Relaxed crystal structures

AgMg3Se4 (Pm-3m), relaxed in r2SCAN+rVV10:
{"group": "Pm-3m", "cell": {"a": 5.456}, "sites": [["Ag", "1a", 0, 0, 0], ["Mg", "3c", 0, 0.5, 0.5], ["Se", "1b", 0.5, 0.5, 0.5], ["Se", "3d", 0.5, 0, 0]]}

Ag3TeSe4 (Cmmm), relaxed in r2SCAN+rVV10:
{"group": "Cmmm", "cell": {"a": 7.832, "b": 11.18, "c": 3.987}, "sites": [["Ag", "2a", 0, 0, 0], ["Ag", "4f", 0.25, 0.25, 0.5], ["Te", "2b", 0.5, 0, 0], ["Se", "4h", 0.2424, 0, 0.5], ["Se", "4i", 0, 0.2475, 0]]}

LaPd3Se4 (Pm-3n), relaxed in r2SCAN+rVV10:
{"group": "Pm-3n", "cell": {"a": 7.047}, "sites": [["La", "2a", 0, 0, 0], ["Pd", "6c", 0.25, 0, 0.5], ["Se", "8e", 0.25, 0.25, 0.25]]}

NaSn3Se4 (I4/mmm), relaxed in r2SCAN+rVV10:
{"group": "I4/mmm", "cell": {"a": 5.86, "c": 11.794}, "sites": [["Na", "2a", 0, 0, 0], ["Sn", "2b", 0, 0, 0.5], ["Sn", "4d", 0, 0.5, 0.25], ["Se", "4c", 0, 0.5, 0], ["Se", "4e", 0, 0, 0.2544]]}

AgSn3Se4 (Cmmm), relaxed in r2SCAN+rVV10:
{"group": "Cmmm", "cell": {"a": 8.216, "b": 11.621, "c": 4.141}, "sites": [["Ag", "2a", 0, 0, 0], ["Sn", "2b", 0.5, 0, 0], ["Sn", "4f", 0.25, 0.25, 0.5], ["Se", "4h", 0.2428, 0, 0.5], ["Se", "4i", 0, 0.2459, 0]]}

LiCe3Se4 (Pm-3m), relaxed in r2SCAN+rVV10:
{"group": "Pm-3m", "cell": {"a": 5.959}, "sites": [["Li", "1a", 0, 0, 0], ["Ce", "3c", 0, 0.5, 0.5], ["Se", "1b", 0.5, 0.5, 0.5], ["Se", "3d", 0.5, 0, 0]]}

LiSc3Se4 (I4/mmm), relaxed in r2SCAN+rVV10:
{"group": "I4/mmm", "cell": {"a": 5.421, "c": 10.86}, "sites": [["Li", "2a", 0, 0, 0], ["Sc", "2b", 0, 0, 0.5], ["Sc", "4d", 0, 0.5, 0.25], ["Se", "4c", 0, 0.5, 0], ["Se", "4e", 0, 0, 0.2473]]}

CaCe3Se4 (C2/m), relaxed in r2SCAN+rVV10:
{"group": "C2/m", "cell": {"a": 14.07, "b": 4.214, "c": 7.336, "beta": 100.03}, "sites": [["Ca", "2a", 0, 0, 0], ["Ce", "2d", 0, 0.5, 0.5], ["Ce", "4i", 0.2485, 0, 0.7447], ["Se", "4i", 0.1224, 0, 0.3665], ["Se", "4i", 0.378, 0, 0.1194]]}

CePd3Se4 (Pm-3n), relaxed in r2SCAN+rVV10:
{"group": "Pm-3n", "cell": {"a": 7.012}, "sites": [["Ce", "2a", 0, 0, 0], ["Pd", "6c", 0.25, 0, 0.5], ["Se", "8e", 0.25, 0.25, 0.25]]}
